Relaxed point defects in ScAlO3 (Pnma)

Each is one defect in a periodic cell, named by the atoms that it adds and removes. Nearby atoms may have rearranged, and its site needn't be the most stable one. Unless it was free, the lattice is the bulk crystal's, which may come from another functional.

One O vacancy (Al16O47Sc16, charge -2, atomic moments summing to 1.5 μB), loosely relaxed in r2SCAN:
79
Lattice="0 0 9.8572 -5.2234 -7.211 4.9286 5.2234 -7.211 4.9286" pbc="T T T"
Sc -0.381 -1.84 2.559
O 1.045 -3.158 3.433
O -1.592 -3.154 3.994
O -0.227 -5.406 4.344
Al 0.01 -7.209 4.93
Al 5.217 -7.207 4.925
Al 0.01 -3.606 4.929
Sc -2.232 -5.411 5.112
Sc 2.988 -5.407 5.07
O 0.22 -1.798 5.519
O -3.627 -6.814 5.842
O 1.602 -6.78 5.866
O 1.598 -4.036 5.871
O -1.006 -6.823 6.435
O 4.202 -6.778 6.435
O -1.009 -3.987 6.433
O -2.388 -9.022 6.803
O 2.818 -9.008 6.82
Al -2.606 -10.821 7.402
Al -2.614 -7.228 7.375
Al 2.619 -7.197 7.386
Sc 0.303 -5.405 7.361
Al 2.619 -3.621 7.39
Sc -0.36 -9.003 7.503
Sc -0.359 -1.821 7.503
O 2.393 -5.41 7.977
O 1.023 -10.375 8.331
O -4.225 -7.681 8.333
O 1.011 -7.634 8.347
O 1.011 -3.188 8.352
O -1.582 -10.365 8.906
O -1.588 -7.659 8.92
O 3.625 -7.639 8.919
O -1.59 -3.163 8.92
O -0.228 -12.619 9.248
O -0.229 -5.41 9.373
Sc -2.41 -5.405 9.509
Sc 2.238 -9.012 9.733
Sc -2.984 -9.001 9.76
Al -0.003 -10.824 9.856
Al -5.22 -7.211 9.862
Al -0.02 -7.197 9.893
Al -0.024 -3.623 9.898
Sc 2.981 -5.406 9.952
O 0.228 -9.015 10.427
O 0.221 -1.804 10.429
O 1.594 -11.221 10.771
O -3.627 -6.787 10.797
O 1.608 -6.777 10.809
O 1.605 -4.039 10.813
O -1.02 -11.247 11.368
O 4.206 -6.767 11.382
O -0.943 -6.872 11.474
O -0.952 -3.959 11.47
O 2.836 -9.002 11.728
O -2.411 -9.021 11.751
Sc 0.36 -5.414 12.207
Sc 0.504 -12.626 12.262
Al 2.606 -10.799 12.304
Al -2.594 -7.179 12.304
Al 2.621 -7.204 12.328
Al -2.592 -3.638 12.3
Sc -0.384 -8.976 12.405
O -2.829 -5.41 12.936
O 2.388 -5.407 12.926
O 1.008 -10.325 13.27
O -4.204 -7.656 13.257
O 1.042 -7.647 13.287
O -1.599 -10.388 13.849
O 3.644 -7.664 13.829
O -1.596 -7.662 13.857
O -0.214 -12.614 14.24
Sc -2.99 -9.012 14.667
Sc 2.236 -9.017 14.685
Al 0.003 -10.808 14.79
O 0.22 -9.014 15.381
O 1.589 -11.243 15.729
O -1.019 -11.249 16.315
Sc 0.399 -12.616 17.11

One O vacancy (Al16O47Sc16, charge -1, atomic moments summing to 0.8 μB), loosely relaxed in r2SCAN:
79
Lattice="0 0 9.8572 -5.2234 -7.211 4.9286 5.2234 -7.211 4.9286" pbc="T T T"
Al -2.61 -3.602 2.464
Sc -0.371 -1.798 2.564
O 1.015 -3.166 3.408
O -1.584 -3.174 3.983
O -0.22 -5.411 4.34
Al -0.002 -3.605 4.929
Sc -2.245 -5.423 5.029
Sc 2.975 -5.409 5.034
O 0.219 -1.804 5.519
O -3.636 -6.77 5.875
O 1.582 -6.761 5.875
O 1.58 -4.04 5.875
O 4.183 -6.77 6.431
O -1.021 -4.043 6.447
O -1.027 -6.758 6.459
O -2.397 -9.007 6.808
O 2.832 -9.014 6.849
Sc 0.364 -5.408 7.285
Al -2.613 -10.811 7.39
Al -2.624 -7.208 7.394
Al 2.613 -7.208 7.389
Sc -0.368 -9 7.512
Sc -0.378 -1.8 7.508
O -2.838 -5.399 7.987
O 2.39 -5.402 7.977
O 1.016 -10.389 8.319
O -4.203 -7.662 8.346
O 1.02 -7.632 8.338
O 1.022 -3.16 8.339
O -1.602 -10.378 8.905
O -1.6 -7.642 8.918
O 3.634 -7.64 8.918
O -1.594 -3.17 8.901
O -0.221 -12.615 9.258
O -0.219 -5.401 9.267
Sc 2.244 -9.02 9.74
Al -0.001 -10.817 9.84
Sc -2.971 -9.009 9.77
Al -0.004 -14.414 9.856
Al -5.219 -7.211 9.858
Al 0.002 -7.213 9.867
Al 0 -3.6 9.852
Sc -2.242 -5.407 9.964
Sc 2.995 -5.398 9.962
O 0.237 -9.017 10.401
O 0.224 -1.8 10.438
O 1.61 -11.242 10.763
O -3.624 -6.783 10.802
O 1.592 -6.763 10.803
O 1.592 -4.038 10.801
O -1.058 -11.255 11.329
O 4.202 -6.776 11.374
O -1.027 -6.734 11.357
O -1.014 -4.028 11.375
O -2.371 -9.016 11.747
O 2.81 -9.018 11.737
Sc 0.362 -12.569 12.226
Sc 0.363 -5.405 12.213
Al -2.614 -10.809 12.315
Al 2.596 -10.819 12.323
Al -2.575 -7.229 12.322
Al 2.602 -7.212 12.327
Sc -0.246 -9.197 12.456
O -2.828 -5.41 12.896
O 2.382 -5.407 12.904
O -4.199 -7.651 13.265
O 1.022 -7.664 13.267
O -1.589 -10.4 13.846
O 3.651 -7.643 13.815
O -1.609 -7.631 13.873
O -0.214 -12.617 14.225
Sc -2.968 -9.003 14.673
Sc 2.225 -9 14.682
Al 0.031 -10.798 14.779
Al -0.008 -7.223 14.779
O 0.197 -8.994 15.423
O 1.6 -11.257 15.728
O -1.022 -11.259 16.306
Sc 0.375 -12.623 17.135

One O vacancy (Al16O47Sc16, charge +1, atomic moments summing to 0.5 μB), loosely relaxed in r2SCAN:
79
Lattice="0 0 9.8572 -5.2234 -7.211 4.9286 5.2234 -7.211 4.9286" pbc="T T T"
Al -2.61 -3.606 2.48
Sc -0.365 -1.795 2.575
O 1.021 -3.159 3.405
O -1.591 -3.159 3.989
O -0.226 -5.408 4.349
Al 5.219 -7.212 4.941
Al -0.004 -3.602 4.925
Sc -2.245 -5.411 5.038
Sc 2.969 -5.411 5.033
O 0.228 -1.798 5.508
O 1.582 -6.776 5.871
O -3.63 -6.739 5.929
O 1.579 -4.044 5.874
O 4.2 -6.768 6.45
O -1.052 -6.763 6.461
O -1.056 -4.056 6.459
O -2.375 -9.054 6.772
O 2.834 -9.01 6.826
Al -2.615 -7.348 7.345
Sc 0.355 -5.408 7.283
Al 2.609 -7.199 7.388
Al 2.609 -3.618 7.388
Sc -0.342 -9.051 7.49
Sc -0.341 -1.765 7.492
O 2.376 -5.41 7.977
O 1.011 -7.656 8.332
O -4.183 -7.613 8.33
O 1.015 -3.161 8.333
O 1.032 -10.383 8.366
O -1.587 -10.37 8.907
O -1.62 -7.627 8.897
O 3.64 -7.63 8.908
O -1.618 -3.189 8.893
O -0.264 -5.408 9.249
O -0.219 -12.619 9.287
Sc 2.245 -8.971 9.713
Sc -2.969 -9.017 9.776
Al -0.007 -7.208 9.849
Al -0.007 -3.609 9.848
Al -0.005 -10.816 9.869
Al -5.212 -7.2 9.861
Sc -2.246 -5.408 10.016
Sc 2.982 -5.411 9.956
O 0.223 -9.014 10.447
O 0.221 -1.803 10.445
O -3.627 -6.778 10.814
O 1.589 -6.764 10.79
O 1.586 -4.055 10.792
O 1.593 -11.289 10.855
O -1.026 -11.259 11.377
O -1.029 -6.762 11.366
O 4.215 -6.765 11.382
O -1.035 -4.053 11.363
O 2.849 -8.972 11.699
O -2.389 -9.015 11.754
Sc 0.355 -12.619 12.215
Sc 0.362 -5.406 12.216
Al 2.61 -10.679 12.271
Al -2.609 -7.21 12.337
Al 2.611 -7.202 12.318
Al 2.611 -3.615 12.318
Sc -0.364 -9.026 12.432
O -2.826 -5.409 12.909
O 2.383 -5.41 12.907
O 1.043 -10.421 13.258
O 1.019 -7.661 13.261
O -4.193 -7.644 13.293
O -1.581 -10.398 13.834
O 3.634 -7.657 13.838
O -1.594 -7.657 13.851
O -0.194 -12.619 14.202
Sc -2.978 -9.054 14.643
Sc 2.255 -9.008 14.705
Al 0.011 -10.829 14.79
Al -0.004 -7.216 14.782
O 0.228 -9.022 15.363
O 1.593 -11.251 15.747
O -1.012 -11.262 16.308
Sc 0.366 -12.619 17.159

One O vacancy (Al40O119Sc40, charge +2), relaxed in r2SCAN:
199
Lattice="5.2234 7.211 -9.8572 5.2234 -7.211 -9.8572 -10.4468 7.211 -4.9286" pbc="T T T"
O 2.83 5.41 -22.754
Sc -0.372 5.409 -22.066
O 1.002 6.816 -21.251
O 1.013 4.043 -21.238
O 3.621 4.039 -20.655
O -1.591 6.802 -20.653
Sc 2.25 5.41 -19.819
Al 0.004 3.599 -19.717
Al 5.221 3.611 -19.711
Al 0.005 7.229 -19.713
Sc 8.184 1.805 -19.627
Sc -2.282 8.964 -19.599
O 0.228 5.414 -19.139
O 6.81 0.444 -18.761
O 1.592 3.156 -18.771
O 6.828 3.173 -18.763
O 4.202 0.442 -18.186
O 9.403 0.426 -18.214
O -1.017 3.155 -18.202
O 4.214 3.175 -18.188
O -1.028 7.651 -18.202
O -2.386 5.403 -17.826
O 2.834 5.415 -17.841
Sc 0.364 1.792 -17.37
Sc 5.586 1.809 -17.349
Al -2.608 3.6 -17.252
Al 2.616 3.609 -17.252
Sc 0.35 8.963 -17.293
Al 2.624 0.027 -17.209
Al 7.825 0.002 -17.247
Sc -0.36 5.409 -17.156
Al -2.618 7.208 -17.237
Al -2.637 10.813 -17.221
O -2.835 1.793 -16.68
O 2.386 1.81 -16.663
O 7.624 1.816 -16.657
O -2.856 9.006 -16.637
O 6.248 -0.428 -16.291
O -4.192 4.033 -16.277
O 1.027 4.056 -16.316
O 6.281 4.059 -16.284
O -4.207 6.766 -16.302
O 1.005 6.798 -16.32
O -4.217 11.256 -16.299
O 3.635 -0.424 -15.702
O -1.597 4.023 -15.718
O 3.646 4.052 -15.737
O -1.593 6.769 -15.727
O 3.62 6.784 -15.734
O -0.221 1.793 -15.393
O 5.012 1.81 -15.365
O -0.238 9.008 -15.342
Sc 2.253 -1.805 -14.878
Sc 7.475 -1.804 -14.881
Sc -2.977 5.411 -14.907
Sc 2.259 5.413 -14.894
Al 0.006 0.004 -14.778
Al 5.223 0.002 -14.77
Al -5.228 3.612 -14.768
Al 0.031 3.594 -14.811
Al 5.233 3.61 -14.78
Al -0.003 7.201 -14.779
Sc -2.24 1.778 -14.729
Sc 2.989 1.806 -14.675
Sc -2.263 9 -14.659
O 0.221 -1.801 -14.2
O 5.45 -1.804 -14.192
O -5.009 5.416 -14.215
O 0.228 5.403 -14.206
O 5.447 5.414 -14.199
O -5.007 12.62 -14.193
O 1.613 3.167 -13.854
O 6.814 -4.048 -13.835
O -3.63 0.44 -13.846
O 1.595 0.439 -13.835
O 6.81 0.428 -13.825
O 6.829 3.164 -13.842
O -3.646 7.629 -13.821
O 1.587 7.651 -13.84
O -3.643 10.375 -13.834
O -3.649 3.186 -13.741
O -1.029 0.448 -13.266
O 4.207 0.444 -13.253
O -0.947 3.12 -13.309
O 4.212 3.178 -13.26
O -1.025 7.612 -13.251
O -1.031 10.368 -13.254
O 2.837 -1.803 -12.893
O -2.396 5.355 -12.903
O 2.829 5.413 -12.909
Sc -4.885 1.712 -12.472
Sc 0.403 1.771 -12.426
Sc 5.576 1.808 -12.413
Al -2.407 3.54 -12.426
Sc -4.872 9.049 -12.446
Sc 0.358 9.009 -12.428
Al 2.609 -3.605 -12.318
Al -2.611 0.004 -12.325
Al 2.622 -0.001 -12.319
Al 2.608 3.616 -12.327
Sc -5.727 5.544 -12.32
Al -2.628 7.178 -12.312
Al 2.615 7.215 -12.326
Al -2.617 10.812 -12.315
Sc -0.369 -1.801 -12.215
Sc 4.863 -1.817 -12.21
Sc 4.853 5.407 -12.222
Sc -0.332 5.467 -12.226
O 2.395 1.811 -11.734
O -2.881 1.879 -11.723
O -2.866 8.984 -11.728
O 1.017 -3.159 -11.373
O 1.007 -0.417 -11.382
O 0.993 4.059 -11.388
O 1.026 6.789 -11.367
O -4.182 6.592 -11.35
O 3.623 -3.178 -10.781
O -1.613 -0.412 -10.802
O 3.622 -0.435 -10.792
O 3.615 4.047 -10.799
O -6.699 4.12 -10.831
O -1.68 4.062 -10.821
O -6.837 6.797 -10.807
O -1.582 6.79 -10.801
O 3.626 6.775 -10.806
O -6.815 11.253 -10.8
O -0.248 1.826 -10.461
O -5.437 1.887 -10.46
O -5.434 8.986 -10.456
O 5.007 -5.401 -10.412
O 4.988 1.802 -10.422
O -0.222 9.023 -10.44
Sc 2.223 -1.798 -9.988
Sc 2.239 5.41 -9.957
Al -0.016 0.018 -9.857
Al 5.219 0.008 -9.871
Al -0.015 3.615 -9.866
Al 5.21 3.613 -9.857
Al -5.226 7.18 -9.865
Al 5.212 7.198 -9.873
Sc 2.955 1.821 -9.758
Sc -2.887 5.504 -9.821
Al 0.007 7.229 -9.848
Sc -7.468 9.01 -9.757
Sc -2.245 9.018 -9.754
Sc -2.263 1.817 -9.744
Al -5.345 3.6 -9.669
O 0.209 -1.791 -9.28
O -4.972 5.366 -9.282
O 0.189 5.415 -9.276
O -3.646 3.233 -8.99
O -3.646 0.46 -8.913
O 1.574 0.467 -8.917
O 1.574 3.187 -8.916
O -3.61 7.605 -8.924
O -1.053 3.184 -8.356
O 4.25 -3.995 -8.278
O 4.211 0.395 -8.303
O -1.03 0.457 -8.342
O -6.287 3.121 -8.261
O 4.184 3.168 -8.341
O -6.229 7.618 -8.34
O 2.775 -1.781 -7.985
O -7.604 5.399 -7.979
O 2.825 5.412 -7.97
O -2.38 5.425 -7.898
Sc 0.335 1.831 -7.497
Al 2.622 -3.607 -7.384
Al -2.611 0.003 -7.402
Al 2.553 0.037 -7.388
Al -2.625 3.611 -7.381
Al 2.598 3.614 -7.39
Al -7.842 7.201 -7.402
Sc -0.361 -1.806 -7.29
Sc -0.347 5.419 -7.263
Sc -5.601 5.432 -7.24
O -2.848 1.817 -6.829
O 2.37 1.818 -6.809
O -4.225 4.033 -6.459
O -9.433 6.774 -6.453
O 0.999 -0.427 -6.45
O 1.011 4.047 -6.442
O -4.201 6.777 -6.438
O -1.599 4.038 -5.86
O -6.825 4.057 -5.855
O -6.824 6.785 -5.866
O -0.233 1.81 -5.511
Sc 2.235 -1.778 -5.027
Sc -8.206 5.411 -5.019
Al -0.011 0.008 -4.931
Al -5.233 3.606 -4.917
Al -0.002 3.606 -4.917
Sc -2.253 1.81 -4.825
O 1.598 0.428 -3.995
O -3.635 3.172 -3.983
O -1.022 0.445 -3.41
O -1.018 3.172 -3.394
Sc 0.357 1.802 -2.563
O -2.838 1.805 -1.881
